Relaxed structures from a DFT study of N on O's site in In2O3 (Ia-3)

They can include metastable forms and reference structures, such as a clean host or a free molecule. Learned potentials proposed many of the starting structures, and made any amorphous part.

A periodic cell (In64NO95, charge +2, net moment 1 μB), relaxed in HSE06:
160
Lattice="-10.1395 0 10.1395 -10.1395 0 -10.1395 0 -10.1395 -10.1395" pbc="T T T"
O -8.936 -9.04 -16.78
O -11.704 -8.941 -16.322
In -10.142 -7.607 -15.558
In -7.597 -9.805 -15.225
O -13.649 -8.946 -14.096
O -9.031 -8.562 -13.994
O -11.25 -6.646 -13.994
O -6.253 -9.034 -13.664
In -12.729 -7.598 -12.7
In -7.55 -7.612 -12.703
In -10.5 -5.037 -12.693
O -11.372 -9.079 -11.618
O -8.912 -6.136 -11.603
O -14.116 -8.591 -11.351
O -6.162 -6.617 -11.351
O -8.557 -8.932 -11.291
O -3.966 -8.578 -11.339
O -11.721 -6.276 -11.292
O -11.267 -3.519 -11.332
In -10.144 -7.61 -10.779
In -12.782 -9.875 -10.192
In -7.493 -5.332 -10.199
In -2.538 -9.8 -10.137
In -12.694 -4.715 -10.148
In -15.201 -7.587 -9.805
In -5.087 -7.627 -9.804
In -10.155 -2.551 -9.798
O -16.72 -8.96 -9.023
O -6.673 -8.939 -9.016
O -13.639 -6.253 -9.036
O -3.575 -6.253 -9.022
O -8.628 -4.056 -8.994
O -11.702 -1.196 -9.023
O -1.128 -8.575 -8.931
O -14.101 -3.498 -8.947
O -9.696 -7.2 -8.656
O -13.898 -9.005 -8.593
O -3.895 -9.022 -8.581
N -10.714 -8.129 -8.608
O -16.398 -6.191 -8.58
O -6.403 -6.21 -8.588
O -11.356 -3.947 -8.569
O -8.945 -1.182 -8.571
In -15.529 -10.135 -7.611
In -17.736 -7.606 -7.606
In -2.551 -7.608 -7.604
In -12.674 -7.528 -7.568
In -14.875 -5.055 -7.609
In -4.743 -5.067 -7.609
In -12.691 -2.521 -7.604
In -7.594 -2.55 -7.601
In -10.481 -0.011 -7.603
In -7.561 -7.672 -7.514
In -9.884 -4.989 -7.488
O -6.272 -3.972 -6.652
O -1.209 -6.178 -6.64
O -16.411 -3.964 -6.637
O -14.009 -1.11 -6.634
O -8.894 -9.048 -6.536
O -11.351 -6.13 -6.531
O -16.308 -8.58 -6.278
O -14.106 -6.617 -6.267
O -3.974 -6.624 -6.276
O -8.587 -6.259 -6.265
O -11.252 -1.572 -6.258
O -11.685 -8.93 -6.211
O -6.139 -8.606 -6.247
O -18.72 -6.274 -6.181
O -13.65 -3.868 -6.181
O -3.512 -3.862 -6.196
O -9.012 -3.48 -6.243
O -6.621 -1.203 -6.195
In -10.141 -7.605 -5.362
In -15.21 -2.538 -5.418
In -5.064 -2.531 -5.417
In -2.541 -5.403 -5.086
In -17.75 -4.733 -5.078
In -7.602 -4.729 -5.068
In -12.672 -0.341 -5.076
In -7.579 -9.826 -5.019
In -12.697 -5.387 -5.026
In -15.194 -7.616 -4.739
In -5.073 -7.593 -4.724
In -10.141 -2.523 -4.709
O -13.626 -8.939 -3.96
O -16.767 -6.265 -3.96
O -6.659 -6.272 -3.969
O -1.573 -3.872 -3.965
O -8.564 -1.195 -3.961
O -11.695 -3.865 -3.942
O -16.33 -3.504 -3.884
O -6.184 -3.507 -3.888
O -14.091 -1.568 -3.884
O -3.951 -1.559 -3.889
O -9.028 -8.575 -3.837
O -11.249 -6.63 -3.835
O -6.268 -9.012 -3.497
O -14.011 -6.196 -3.506
O -3.888 -6.172 -3.521
O -19.081 -3.974 -3.492
O -8.944 -3.956 -3.503
O -11.339 -1.096 -3.491
In -15.524 -5.052 -2.577
In -17.746 -2.52 -2.552
In -14.893 -0.018 -2.571
In -9.778 -0.032 -2.553
In -12.669 -7.605 -2.516
In -7.614 -7.605 -2.513
In -10.476 -5.066 -2.509
In -5.426 -5.063 -2.54
In -12.675 -2.551 -2.55
In -7.595 -2.539 -2.539
In -2.545 -2.529 -2.543
In -4.716 -0.005 -2.542
O -14.009 -3.964 -1.571
O -3.878 -3.957 -1.576
O -16.412 -1.108 -1.571
O -6.266 -1.106 -1.571
O -11.338 -9.025 -1.548
O -8.946 -6.187 -1.546
O -6.178 -6.63 -1.203
O -11.257 -3.485 -1.183
O -19.164 -1.591 -1.181
O -9.017 -1.552 -1.192
O -8.576 -8.955 -1.084
O -11.711 -6.259 -1.083
O -6.638 -3.871 -1.117
O -16.746 -3.832 -1.144
O -13.674 -1.234 -1.147
O -3.503 -1.198 -1.118
In -15.208 -2.534 -0.351
In -10.143 -7.606 -0.323
In -5.071 -2.532 -0.35
In -7.606 -5.41 0.004
In -12.682 -4.721 0.008
In -17.74 -0.353 0.006
In -7.597 -0.354 -0.001
In -10.131 -2.523 0.344
O -8.581 -3.878 1.117
O -11.67 -1.055 1.127
O -9.021 -6.64 1.208
O -14.093 -3.488 1.193
O -16.328 -1.583 1.192
O -6.18 -1.563 1.193
O -11.339 -3.904 1.569
O -8.923 -1.133 1.571
In -9.802 -5.066 2.535
In -7.595 -2.551 2.537
In -12.674 -2.511 2.535
In -5.405 -0.024 2.535
In -10.394 -0.027 2.601
O -14.002 -1.096 3.49
O -9.029 -3.507 3.882
O -11.247 -1.56 3.876
O -6.632 -1.206 3.961
In -12.665 -0.331 5.068
In -10.141 -2.538 5.416
O -8.585 -1.203 6.199
O -11.333 -1.117 6.636
In -9.806 -0.004 7.629

A periodic cell (In64NO95, charge +2, net moment 1 μB), relaxed in HSE06:
160
Lattice="-10.1395 0 10.1395 -10.1395 0 -10.1395 0 -10.1395 -10.1395" pbc="T T T"
O -8.931 -9.037 -16.787
O -11.704 -8.942 -16.326
In -10.139 -7.608 -15.568
In -7.592 -9.804 -15.231
O -13.662 -8.951 -14.11
O -9.027 -8.567 -14.007
O -11.25 -6.65 -14.016
O -6.245 -9.034 -13.67
In -12.733 -7.605 -12.722
In -7.552 -7.616 -12.71
In -10.505 -5.053 -12.692
O -11.401 -9.116 -11.691
O -8.927 -6.166 -11.612
O -14.124 -8.594 -11.359
O -8.549 -8.954 -11.317
O -3.967 -8.576 -11.336
O -6.177 -6.621 -11.346
O -11.738 -6.281 -11.327
O -11.258 -3.522 -11.327
In -10.163 -7.665 -10.82
In -12.783 -9.872 -10.212
In -7.532 -5.346 -10.194
In -2.538 -9.799 -10.134
In -12.68 -4.721 -10.149
In -15.185 -7.582 -9.8
In -5.093 -7.622 -9.804
In -10.148 -2.552 -9.791
O -16.704 -8.957 -9.025
O -6.687 -8.923 -9.007
O -13.622 -6.251 -9.029
O -3.577 -6.248 -9.023
O -8.617 -4.027 -8.985
O -11.7 -1.194 -9.023
O -1.129 -8.572 -8.931
O -14.099 -3.5 -8.945
N -10.67 -7.807 -8.765
O -13.865 -8.989 -8.595
O -3.901 -9.019 -8.582
O -9.634 -6.935 -8.591
O -16.388 -6.187 -8.575
O -6.402 -6.195 -8.585
O -11.353 -3.946 -8.56
O -8.938 -1.17 -8.571
In -15.514 -10.126 -7.614
In -17.729 -7.603 -7.607
In -2.553 -7.606 -7.606
In -12.629 -7.512 -7.563
In -14.865 -5.057 -7.602
In -4.745 -5.064 -7.608
In -12.69 -2.522 -7.604
In -7.585 -2.544 -7.603
In -10.48 -0.01 -7.605
In -7.553 -7.633 -7.497
In -9.876 -4.975 -7.459
O -1.209 -6.173 -6.653
O -8.913 -9.028 -6.581
O -16.408 -3.962 -6.635
O -6.266 -3.965 -6.643
O -14.015 -1.11 -6.636
O -11.345 -6.112 -6.484
O -16.301 -8.577 -6.282
O -14.091 -6.622 -6.265
O -3.978 -6.626 -6.279
O -11.252 -1.574 -6.262
O -11.661 -8.951 -6.24
O -6.153 -8.601 -6.241
O -18.717 -6.271 -6.185
O -8.562 -6.252 -6.196
O -13.652 -3.865 -6.172
O -3.511 -3.861 -6.193
O -8.997 -3.468 -6.231
O -6.609 -1.196 -6.198
In -10.133 -7.585 -5.357
In -15.213 -2.536 -5.416
In -5.064 -2.528 -5.413
In -2.539 -5.404 -5.09
In -17.747 -4.734 -5.077
In -12.673 -0.344 -5.081
In -7.588 -9.821 -5.025
In -12.704 -5.384 -5.008
In -7.591 -4.719 -5.047
In -15.189 -7.616 -4.741
In -5.078 -7.59 -4.722
In -10.142 -2.528 -4.709
O -13.616 -8.936 -3.962
O -16.765 -6.267 -3.962
O -1.575 -3.877 -3.957
O -8.555 -1.2 -3.965
O -6.646 -6.268 -3.948
O -11.694 -3.871 -3.931
O -16.332 -3.504 -3.881
O -6.176 -3.502 -3.877
O -14.093 -1.57 -3.882
O -3.949 -1.558 -3.885
O -9.023 -8.583 -3.85
O -11.247 -6.639 -3.814
O -6.274 -9.016 -3.497
O -14.016 -6.198 -3.495
O -3.886 -6.17 -3.528
O -19.081 -3.984 -3.485
O -8.943 -3.951 -3.49
O -11.338 -1.113 -3.506
In -15.535 -5.058 -2.566
In -14.898 -0.021 -2.574
In -9.776 -0.047 -2.574
In -12.667 -7.604 -2.506
In -7.608 -7.605 -2.51
In -10.473 -5.066 -2.501
In -5.416 -5.064 -2.53
In -12.678 -2.553 -2.549
In -17.749 -2.525 -2.547
In -7.59 -2.537 -2.531
In -2.542 -2.531 -2.535
In -4.715 -0.004 -2.54
O -14.015 -3.967 -1.568
O -3.872 -3.955 -1.569
O -16.413 -1.114 -1.571
O -6.262 -1.105 -1.565
O -11.334 -9.025 -1.544
O -8.94 -6.188 -1.544
O -6.172 -6.63 -1.193
O -11.261 -3.479 -1.176
O -19.163 -1.587 -1.18
O -9.014 -1.555 -1.188
O -8.571 -8.954 -1.086
O -11.706 -6.255 -1.072
O -6.632 -3.869 -1.109
O -16.76 -3.845 -1.137
O -13.675 -1.243 -1.141
O -3.501 -1.196 -1.116
In -15.216 -2.542 -0.351
In -10.139 -7.605 -0.32
In -5.067 -2.531 -0.344
In -7.599 -5.41 0.008
In -12.683 -4.717 0.01
In -17.735 -0.349 0.007
In -7.595 -0.347 0
In -10.127 -2.517 0.343
O -8.579 -3.874 1.118
O -11.645 -0.999 1.146
O -9.015 -6.636 1.209
O -14.09 -3.482 1.195
O -16.317 -1.576 1.193
O -6.184 -1.556 1.194
O -11.336 -3.883 1.571
O -8.929 -1.122 1.58
In -9.8 -5.061 2.535
In -7.59 -2.553 2.538
In -12.682 -2.513 2.54
In -5.412 -0.016 2.536
In -10.398 -0.08 2.663
O -13.993 -1.089 3.49
O -9.026 -3.503 3.885
O -11.257 -1.591 3.899
O -6.638 -1.201 3.961
In -12.667 -0.332 5.078
In -10.138 -2.555 5.436
O -8.587 -1.206 6.196
O -11.332 -1.118 6.641
In -9.804 -0.005 7.632

A periodic cell (In64NO95, net moment 1 μB), relaxed in HSE06:
160
Lattice="-10.1395 0 10.1395 -10.1395 0 -10.1395 0 -10.1395 -10.1395" pbc="T T T"
In -10.484 -10.138 -17.744
O -8.95 -9.025 -16.773
O -11.709 -8.942 -16.323
In -10.138 -7.607 -15.553
In -7.6 -9.796 -15.21
O -13.645 -8.944 -14.093
O -9.005 -8.572 -14.015
O -11.252 -6.641 -14.016
O -6.238 -9.047 -13.631
In -14.866 -10.138 -12.673
In -9.792 -10.138 -12.675
In -12.674 -7.606 -12.674
In -7.591 -7.608 -12.671
In -10.482 -5.073 -12.675
O -11.329 -9.022 -11.709
O -8.939 -6.188 -11.709
O -3.976 -8.603 -11.361
O -8.566 -8.948 -11.255
O -14.092 -8.572 -11.333
O -6.176 -6.633 -11.337
O -11.701 -6.264 -11.259
O -11.254 -3.505 -11.333
In -10.135 -7.603 -10.488
In -12.673 -9.792 -10.139
In -2.533 -9.799 -10.142
In -7.602 -5.412 -10.142
In -12.67 -4.728 -10.141
In -15.211 -7.604 -9.796
In -5.072 -7.609 -9.802
In -10.138 -2.534 -9.796
O -16.775 -8.945 -9.025
O -6.637 -8.949 -9.026
O -11.254 -8.571 -8.955
O -13.644 -6.264 -9.039
O -3.507 -6.27 -9.031
O -8.57 -3.874 -9.025
O -11.705 -1.194 -9.026
O -1.118 -8.573 -8.942
O -9.022 -6.635 -8.948
O -14.091 -3.506 -8.943
O -14.014 -9.022 -8.567
O -3.878 -9.024 -8.587
O -16.407 -6.183 -8.577
O -6.263 -6.187 -8.577
O -11.332 -3.95 -8.575
O -8.945 -1.114 -8.573
In -15.551 -10.135 -7.599
In -10.482 -10.133 -7.609
In -17.75 -7.606 -7.609
In -12.672 -7.593 -7.61
In -7.603 -7.604 -7.606
In -2.536 -7.605 -7.606
In -14.868 -5.062 -7.612
In -9.793 -5.066 -7.608
In -4.728 -5.072 -7.604
In -12.672 -2.529 -7.605
In -7.603 -2.533 -7.606
O -8.938 -9.024 -6.64
O -11.333 -6.172 -6.641
O -1.196 -6.185 -6.636
O -16.406 -3.955 -6.634
O -6.265 -3.954 -6.636
O -14.014 -1.106 -6.638
O -16.343 -8.566 -6.268
O -6.182 -8.573 -6.266
O -14.093 -6.602 -6.29
O -3.956 -6.638 -6.267
O -9.022 -3.5 -6.264
O -11.253 -1.561 -6.265
O -11.687 -8.93 -6.205
O -18.715 -6.263 -6.186
O -8.57 -6.261 -6.19
O -13.642 -3.856 -6.188
O -3.507 -3.877 -6.176
O -6.635 -1.192 -6.185
In -10.137 -7.597 -5.418
In -15.21 -2.531 -5.413
In -5.075 -2.534 -5.409
In -7.607 -9.796 -5.07
In -12.671 -5.391 -5.075
In -2.536 -5.418 -5.069
In -17.745 -4.728 -5.069
In -7.605 -4.725 -5.071
In -12.675 -0.341 -5.069
In -15.209 -7.576 -4.753
In -5.071 -7.606 -4.726
In -10.138 -2.528 -4.728
N -13.571 -8.856 -4.091
O -16.773 -6.272 -3.958
O -6.638 -6.265 -3.956
O -11.699 -3.857 -3.956
O -1.574 -3.881 -3.951
O -8.569 -1.194 -3.95
O -9.03 -8.575 -3.877
O -11.238 -6.612 -3.885
O -16.331 -3.501 -3.878
O -6.185 -3.503 -3.872
O -14.095 -1.564 -3.874
O -3.983 -1.541 -3.846
O -6.266 -9.025 -3.505
O -3.877 -6.188 -3.504
O -14.003 -6.116 -3.51
O -19.085 -3.959 -3.502
O -8.944 -3.956 -3.505
O -11.332 -1.107 -3.504
In -12.671 -7.594 -2.547
In -7.609 -7.607 -2.537
In -15.548 -5.056 -2.537
In -10.484 -5.067 -2.538
In -5.416 -5.076 -2.535
In -17.745 -2.533 -2.535
In -12.672 -2.529 -2.534
In -7.617 -2.547 -2.529
In -2.539 -2.538 -2.527
In -4.769 -0.041 -2.487
O -11.332 -9.03 -1.553
O -8.951 -6.186 -1.565
O -3.879 -3.959 -1.564
O -14.016 -3.938 -1.556
O -16.402 -1.114 -1.565
O -6.287 -1.139 -1.54
O -6.189 -6.641 -1.197
O -11.255 -3.509 -1.194
O -19.163 -1.567 -1.193
O -9.035 -1.568 -1.191
O -8.573 -8.947 -1.117
O -11.715 -6.271 -1.121
O -16.775 -3.874 -1.117
O -6.641 -3.886 -1.114
O -13.64 -1.188 -1.114
O -3.515 -1.209 -1.096
In -10.143 -7.609 -0.345
In -5.081 -2.556 -0.328
In -15.208 -2.53 -0.34
In -7.611 -5.42 0.001
In -12.68 -4.729 -0.004
In -17.743 -0.343 0
In -7.618 -0.349 0.013
In -10.145 -2.539 0.347
O -8.577 -3.878 1.118
O -11.708 -1.195 1.118
O -9.031 -6.639 1.194
O -14.098 -3.51 1.198
O -16.323 -1.563 1.196
O -6.19 -1.572 1.203
O -11.339 -3.959 1.565
O -8.951 -1.12 1.572
In -9.799 -5.072 2.536
In -12.678 -2.543 2.532
In -7.609 -2.538 2.542
In -5.415 0 2.534
O -14.02 -1.138 3.499
O -9.029 -3.505 3.878
O -11.255 -1.568 3.876
O -6.637 -1.194 3.957
In -12.663 -0.367 5.051
In -10.14 -2.541 5.42
O -8.575 -1.194 6.186
O -11.331 -1.14 6.644
In -9.801 -0.003 7.605

A periodic cell (In64NO95, charge -1), relaxed in HSE06:
160
Lattice="-10.1395 0 10.1395 -10.1395 0 -10.1395 0 -10.1395 -10.1395" pbc="T T T"
O -8.954 -9.027 -16.778
O -11.709 -8.951 -16.326
In -10.142 -7.607 -15.554
In -7.605 -9.79 -15.208
O -13.652 -8.944 -14.111
O -9.013 -8.567 -14.029
O -11.252 -6.624 -14.032
O -6.264 -9.02 -13.642
In -14.858 -10.129 -12.666
In -9.793 -10.135 -12.686
In -4.731 -10.137 -12.673
In -12.672 -7.602 -12.683
In -7.609 -7.603 -12.669
In -10.484 -5.073 -12.671
O -11.335 -9.018 -11.813
O -8.956 -6.197 -11.691
O -8.56 -8.953 -11.269
O -14.103 -8.563 -11.346
O -3.958 -8.571 -11.327
O -6.182 -6.631 -11.333
O -11.719 -6.239 -11.285
O -11.257 -3.491 -11.336
In -10.16 -7.623 -10.447
In -12.639 -9.772 -10.127
In -2.539 -9.795 -10.139
In -7.602 -5.41 -10.136
In -12.679 -4.727 -10.146
In -15.214 -7.614 -9.79
In -5.073 -7.604 -9.791
In -10.142 -2.535 -9.795
O -16.814 -8.945 -9.025
O -6.636 -8.946 -9.022
N -11.268 -8.59 -8.962
O -3.499 -6.271 -9.025
O -13.675 -6.238 -9.038
O -8.569 -3.858 -9.028
O -11.71 -1.194 -9.026
O -1.118 -8.576 -8.946
O -8.979 -6.597 -8.932
O -14.095 -3.492 -8.946
O -14.084 -9.017 -8.565
O -3.876 -9.028 -8.57
O -16.418 -6.186 -8.568
O -6.248 -6.186 -8.568
O -11.333 -3.955 -8.578
O -8.951 -1.114 -8.572
In -10.492 -10.092 -7.653
In -15.562 -10.137 -7.602
In -17.753 -7.608 -7.607
In -12.627 -7.607 -7.65
In -7.606 -7.604 -7.598
In -2.536 -7.607 -7.604
In -14.864 -5.079 -7.607
In -9.789 -5.07 -7.603
In -4.721 -5.068 -7.605
In -12.676 -2.54 -7.607
In -7.604 -2.532 -7.605
In -10.488 -0.003 -7.605
O -8.923 -9.026 -6.615
O -11.318 -6.151 -6.609
O -1.194 -6.195 -6.639
O -16.404 -3.957 -6.637
O -6.26 -3.951 -6.634
O -14.014 -1.117 -6.636
O -16.338 -8.567 -6.257
O -6.172 -8.573 -6.265
O -14.075 -6.647 -6.277
O -3.952 -6.633 -6.265
O -9.019 -3.5 -6.264
O -11.256 -1.572 -6.271
O -18.714 -6.265 -6.186
O -8.564 -6.264 -6.168
O -13.647 -3.876 -6.185
O -3.498 -3.875 -6.186
O -6.639 -1.191 -6.185
O -11.703 -8.923 -6.109
In -10.141 -7.607 -5.407
In -15.207 -2.537 -5.413
In -5.064 -2.531 -5.415
In -7.604 -9.794 -5.069
In -12.67 -5.42 -5.076
In -2.53 -5.411 -5.072
In -17.746 -4.727 -5.069
In -7.601 -4.724 -5.067
In -12.677 -0.348 -5.068
In -15.203 -7.603 -4.735
In -5.069 -7.604 -4.726
In -10.143 -2.542 -4.728
O -16.775 -6.262 -3.954
O -11.711 -3.878 -3.955
O -1.564 -3.868 -3.959
O -8.573 -1.194 -3.959
O -13.656 -8.947 -3.94
O -9.023 -8.57 -3.862
O -11.254 -6.636 -3.859
O -6.633 -6.262 -3.949
O -16.325 -3.503 -3.876
O -6.184 -3.5 -3.875
O -14.096 -1.567 -3.872
O -3.953 -1.564 -3.874
O -6.267 -9.024 -3.502
O -14.017 -6.182 -3.507
O -3.877 -6.179 -3.51
O -19.085 -3.954 -3.501
O -8.945 -3.956 -3.504
O -11.33 -1.133 -3.519
In -9.796 -10.138 -2.537
In -12.678 -7.606 -2.536
In -7.605 -7.605 -2.532
In -15.552 -5.068 -2.534
In -10.488 -5.073 -2.536
In -5.413 -5.071 -2.532
In -17.743 -2.534 -2.533
In -12.67 -2.528 -2.528
In -7.609 -2.534 -2.533
In -2.534 -2.531 -2.537
O -11.338 -9.028 -1.565
O -8.948 -6.184 -1.565
O -14.014 -3.949 -1.566
O -3.881 -3.945 -1.572
O -16.403 -1.114 -1.566
O -6.266 -1.117 -1.565
O -6.19 -6.636 -1.191
O -11.253 -3.516 -1.199
O -19.164 -1.565 -1.194
O -9.029 -1.574 -1.198
O -8.58 -8.946 -1.115
O -11.712 -6.271 -1.112
O -16.772 -3.873 -1.115
O -6.638 -3.877 -1.115
O -13.636 -1.177 -1.113
O -3.506 -1.19 -1.116
In -10.144 -7.606 -0.346
In -15.199 -2.523 -0.342
In -5.072 -2.531 -0.344
In -7.606 -5.417 0.002
In -12.674 -4.729 0.003
In -17.749 -0.346 0
In -7.618 -0.343 0.004
In -10.145 -2.543 0.348
O -8.573 -3.881 1.117
O -11.726 -1.283 1.087
O -9.033 -6.64 1.192
O -14.1 -3.512 1.194
O -16.329 -1.567 1.193
O -6.184 -1.564 1.195
O -11.336 -3.993 1.569
O -8.938 -1.128 1.57
In -9.795 -5.077 2.534
In -12.664 -2.536 2.534
In -7.608 -2.534 2.536
In -5.416 -0.002 2.536
O -14.017 -1.12 3.51
O -9.024 -3.509 3.878
O -11.243 -1.549 3.863
O -6.632 -1.197 3.959
In -12.667 -0.335 5.067
In -10.142 -2.526 5.404
O -8.571 -1.196 6.186
O -11.332 -1.115 6.639

A periodic cell (In64NO95, charge +2, net moment 1 μB), relaxed in DD-r2SCAN (23.2% exact exchange):
160
Lattice="-10.079 0 10.079 -10.079 0 -10.079 0 -10.079 -10.079" pbc="T T T"
O -8.88 -8.987 -16.679
O -11.634 -8.885 -16.221
In -10.081 -7.561 -15.464
In -7.551 -9.746 -15.133
O -13.565 -8.889 -14.012
O -8.979 -8.509 -13.906
O -11.179 -6.607 -13.906
O -6.216 -8.982 -13.581
In -12.649 -7.552 -12.62
In -7.504 -7.564 -12.627
In -10.434 -5.006 -12.617
O -11.3 -9.022 -11.543
O -8.853 -6.093 -11.541
O -14.031 -8.539 -11.281
O -3.945 -8.527 -11.272
O -6.122 -6.576 -11.283
O -11.195 -3.496 -11.266
O -8.501 -8.875 -11.22
O -11.648 -6.239 -11.218
In -10.075 -7.558 -10.712
In -12.701 -9.813 -10.126
In -2.523 -9.742 -10.075
In -7.448 -5.299 -10.136
In -12.616 -4.688 -10.087
In -5.056 -7.581 -9.745
In -15.11 -7.541 -9.745
In -10.093 -2.537 -9.739
O -16.619 -8.904 -8.971
O -6.633 -8.882 -8.963
O -13.555 -6.219 -8.981
O -3.551 -6.217 -8.97
O -11.632 -1.191 -8.972
O -1.118 -8.524 -8.875
O -8.576 -4.026 -8.942
O -14.019 -3.477 -8.891
N -10.642 -8.075 -8.551
O -9.622 -7.139 -8.611
O -13.813 -8.954 -8.536
O -3.868 -8.971 -8.528
O -6.364 -6.169 -8.533
O -16.301 -6.149 -8.527
O -11.29 -3.929 -8.518
O -8.889 -1.17 -8.518
In -15.436 -10.075 -7.564
In -17.629 -7.559 -7.559
In -2.535 -7.562 -7.558
In -14.786 -5.023 -7.562
In -4.717 -5.038 -7.563
In -12.613 -2.506 -7.558
In -7.55 -2.535 -7.555
In -10.417 -0.01 -7.557
In -7.521 -7.624 -7.472
In -12.604 -7.484 -7.516
In -9.824 -4.966 -7.447
O -1.202 -6.138 -6.599
O -6.237 -3.95 -6.611
O -16.313 -3.941 -6.596
O -13.923 -1.1 -6.594
O -8.842 -8.995 -6.498
O -11.287 -6.096 -6.494
O -11.616 -8.878 -6.175
O -6.103 -8.552 -6.211
O -16.207 -8.528 -6.241
O -14.027 -6.574 -6.227
O -3.952 -6.586 -6.239
O -8.536 -6.222 -6.221
O -3.491 -3.839 -6.155
O -8.962 -3.46 -6.208
O -11.182 -1.561 -6.222
O -6.582 -1.197 -6.154
O -18.606 -6.238 -6.14
O -13.566 -3.842 -6.14
In -15.118 -2.521 -5.384
In -5.035 -2.517 -5.383
In -10.08 -7.559 -5.329
In -2.525 -5.37 -5.054
In -7.532 -9.765 -4.988
In -12.621 -5.353 -4.993
In -17.642 -4.703 -5.047
In -7.558 -4.7 -5.037
In -12.596 -0.337 -5.045
In -15.104 -7.57 -4.708
In -5.042 -7.548 -4.695
In -10.08 -2.507 -4.682
O -13.543 -8.883 -3.939
O -16.665 -6.227 -3.938
O -6.619 -6.236 -3.947
O -11.625 -3.839 -3.92
O -1.562 -3.847 -3.943
O -16.228 -3.48 -3.858
O -6.144 -3.485 -3.862
O -14.009 -1.559 -3.857
O -3.93 -1.55 -3.862
O -8.513 -1.188 -3.938
O -8.975 -8.523 -3.811
O -11.179 -6.59 -3.809
O -6.23 -8.959 -3.473
O -13.925 -6.156 -3.48
O -3.861 -6.133 -3.497
O -18.962 -3.951 -3.47
O -8.888 -3.934 -3.48
O -11.274 -1.084 -3.468
In -15.431 -5.02 -2.559
In -14.801 -0.016 -2.553
In -12.593 -7.559 -2.499
In -7.567 -7.558 -2.497
In -10.412 -5.034 -2.492
In -5.392 -5.032 -2.524
In -17.638 -2.503 -2.536
In -12.598 -2.533 -2.532
In -7.549 -2.522 -2.523
In -2.529 -2.514 -2.527
In -9.721 -0.029 -2.535
In -4.688 -0.005 -2.527
O -13.922 -3.941 -1.559
O -3.851 -3.936 -1.566
O -16.314 -1.096 -1.559
O -6.23 -1.097 -1.561
O -11.271 -8.973 -1.538
O -8.889 -6.146 -1.537
O -6.137 -6.59 -1.196
O -11.187 -3.463 -1.176
O -19.05 -1.581 -1.175
O -8.966 -1.542 -1.186
O -8.523 -8.898 -1.074
O -11.64 -6.223 -1.073
O -16.646 -3.806 -1.133
O -6.598 -3.845 -1.106
O -13.588 -1.226 -1.134
O -3.481 -1.192 -1.108
In -10.081 -7.56 -0.32
In -15.115 -2.517 -0.346
In -5.04 -2.517 -0.346
In -7.559 -5.376 0.005
In -12.605 -4.693 0.01
In -7.55 -0.35 -0.001
In -17.634 -0.348 0.008
In -10.07 -2.507 0.343
O -8.528 -3.852 1.108
O -11.598 -1.05 1.123
O -8.969 -6.599 1.204
O -14.012 -3.467 1.19
O -16.227 -1.573 1.189
O -6.139 -1.553 1.188
O -11.272 -3.884 1.561
O -8.866 -1.122 1.563
In -9.744 -5.035 2.521
In -12.598 -2.497 2.522
In -7.547 -2.535 2.521
In -5.373 -0.021 2.521
In -10.33 -0.033 2.592
O -13.916 -1.087 3.47
O -8.976 -3.484 3.857
O -11.179 -1.556 3.855
O -6.593 -1.2 3.941
In -12.59 -0.33 5.039
In -10.078 -2.523 5.385
O -8.533 -1.196 6.16
O -11.266 -1.107 6.598
In -9.747 -0.004 7.585
